Relaxed point defects in GdNi3 (R-3m)

Each is one defect in a periodic cell, named by the atoms that it adds and removes. Nearby atoms may have rearranged, and its site needn't be the most stable one. Unless it was free, the lattice is the bulk crystal's, which may come from another functional.

One Ni vacancy (Gd12Ni35, net moment 79.6 μB), relaxed in r2SCAN:
47
Lattice="-4.9488 -2.8572 8.0707 0 5.7144 8.0707 -4.9488 2.8572 -8.0707" pbc="T T T"
Gd -4.949 2.857 -8.067
Gd -4.949 2.857 -4.721
Ni -2.47 1.426 -4.028
Ni -6.173 2.15 -1.975
Ni -3.724 2.15 -1.975
Ni -4.949 4.271 -1.975
Gd -4.949 0.13 -0.004
Ni -7.464 1.405 0.005
Ni -2.434 1.405 0.005
Gd -7.31 4.221 -0.004
Gd -2.587 4.221 -0.004
Ni -4.949 5.761 0.005
Ni -7.421 -0.002 1.954
Ni -2.477 -0.002 1.954
Ni -8.661 2.146 1.954
Ni -6.183 2.145 1.979
Ni -3.715 2.145 1.979
Ni -1.236 2.146 1.954
Ni -4.949 4.282 1.979
Ni -6.189 6.428 1.954
Ni -3.708 6.428 1.954
Gd -4.949 -0.011 3.343
Gd -7.433 4.292 3.343
Gd -2.464 4.292 3.343
Ni -2.479 -1.431 4.042
Ni -4.949 2.857 4.022
Ni 0 2.862 4.042
Gd -7.412 1.435 4.707
Gd -2.486 1.435 4.707
Gd -4.949 5.702 4.707
Ni -6.186 -0.706 6.115
Ni -3.711 -0.706 6.115
Ni -4.949 1.431 6.111
Ni -8.653 3.567 6.115
Ni -6.184 3.57 6.111
Ni -3.714 3.57 6.111
Ni -1.244 3.567 6.115
Ni -7.416 5.71 6.115
Ni -2.482 5.71 6.115
Ni -4.949 0.039 8.062
Ni -4.949 2.857 8.08
Ni -7.39 4.266 8.062
Ni -2.508 4.266 8.062
Ni -4.949 1.433 10.028
Ni -6.182 3.569 10.028
Ni -3.716 3.569 10.028
Gd -4.949 2.857 12.798
